Relaxed surfaces of TeS4Sn5 (Cmc21)

Miller indices refer to the conventional cell with roughly a = 4.1 Å, b = 11.9 Å, c = 22.6 Å. A slab's termination, or an adsorbate's site, needn't be the most stable one. Unless it was free, the lattice is the bulk crystal's, which may come from another functional.

A (010) slab (16 S, 20 Sn and 4 Te atoms), relaxed in r2SCAN:
40
Lattice="4.0655 0 0 0 22.922 0 0 0 23.2804" pbc="T T F"
Te 0 11.406 6.985
Sn 2.033 13.545 6.972
Sn 2.033 8.424 7.162
Sn 2.033 17.903 7.237
Sn 2.033 4.037 7.345
Sn 2.033 22.316 7.386
S 0 16.204 7.534
S 0 6.749 7.632
S 0 20.622 7.71
S 0 2.365 7.813
S 2.033 9.112 9.64
S 2.033 13.821 9.551
S 2.033 18.309 9.79
S 2.033 4.659 9.866
Sn 0 10.849 9.872
Sn 0 15.49 10.04
Sn 0 6.355 10.181
Sn 0 19.961 10.246
Te 2.033 22.878 10.244
Sn 0 2.064 10.363
Sn 0 13.525 12.917
Sn 0 8.5 13.034
Te 2.033 11.417 13.036
Sn 0 17.816 13.1
Sn 0 4.029 13.241
S 2.033 16.12 13.415
Sn 0 22.31 13.408
S 2.033 6.848 13.49
S 2.033 20.573 13.64
S 2.033 2.36 13.729
S 0 13.826 15.468
S 0 9.161 15.57
S 0 18.21 15.648
S 0 4.743 15.746
Sn 2.033 10.855 15.894
Sn 2.033 15.498 15.936
Sn 2.033 6.442 16.043
Sn 2.033 19.885 16.118
Sn 2.033 2.084 16.308
Te 0 22.867 16.296

A (041) slab (32 S, 40 Sn and 8 Te atoms), relaxed in r2SCAN with the first 38 atoms held:
80
Lattice="4.0655 0 0 2.0328 46.2235 0 0 0 28.1454" pbc="T T F"
Te 2.033 24.052 11.174
S 4.066 3.388 11.32
Sn 2.033 0.22 11.358
S 2.033 19.431 11.495
Sn 4.066 21.131 11.669
Sn 4.066 42.126 11.943
S 2.033 15.029 11.979
S 2.033 44.828 12
Sn 4.066 16.743 12.211
Sn 4.066 37.896 12.404
S 2.033 10.23 12.534
S 2.033 40.508 12.526
Sn 4.066 11.955 12.746
Te 2.033 35.81 12.741
Sn 4.066 32.859 13.003
S 2.033 5.917 13.122
Sn 4.066 7.63 13.275
Sn 4.066 28.477 13.592
S 2.033 31.259 13.603
Sn 4.066 3.422 13.903
Te 2.033 1.318 14.106
Sn 4.066 23.71 14.289
S 2.033 26.878 14.251
S 4.066 42.921 14.427
Sn 2.033 44.621 14.601
Sn 4.066 19.392 14.875
S 2.033 22.095 14.932
S 4.066 38.519 14.91
Sn 2.033 40.232 15.142
Sn 4.066 15.162 15.335
S 2.033 17.774 15.457
S 4.066 33.719 15.466
Te 2.033 13.076 15.672
Sn 2.033 35.445 15.677
Sn 4.066 10.125 15.934
S 4.066 29.407 16.053
Sn 2.033 31.119 16.206
S 2.033 8.525 16.534
Sn 2.033 32.15 7.388
Sn 2.033 27.685 7.79
S 4.066 30.529 7.823
S 4.066 26.1 8.447
Sn 2.033 23.015 8.452
Sn 2.033 18.641 9.023
S 4.066 21.417 9.063
Sn 2.033 14.372 9.462
S 4.066 17.051 9.608
Te 4.066 12.292 9.796
S 2.033 32.801 9.867
Sn 2.033 9.375 10.092
S 2.033 28.615 10.207
Sn 4.066 34.502 10.423
Sn 4.066 30.31 10.465
Sn 2.033 4.998 10.689
S 4.066 7.763 10.694
Sn 4.066 26.138 11.035
Sn 4.066 5.656 16.586
Sn 2.033 26.899 16.859
Te 4.066 24.791 17.041
S 2.033 4.088 17.285
S 4.066 20.178 17.336
Sn 4.066 1.067 17.367
Sn 2.033 21.892 17.515
Sn 2.033 42.784 17.682
S 4.066 15.783 17.826
S 4.066 45.632 17.836
Sn 2.033 17.5 18.043
Sn 2.033 38.207 17.989
S 4.066 41.165 18.141
Te 4.066 36.149 18.35
S 4.066 11.055 18.381
Sn 2.033 12.757 18.565
S 4.066 6.69 18.987
Sn 2.033 8.379 19.127
Sn 2.033 4.123 19.898
Te 4.066 2.026 20.148
S 2.033 43.523 20.151
S 2.033 38.986 20.422
Sn 4.066 45.211 20.391
Sn 4.066 40.651 20.702
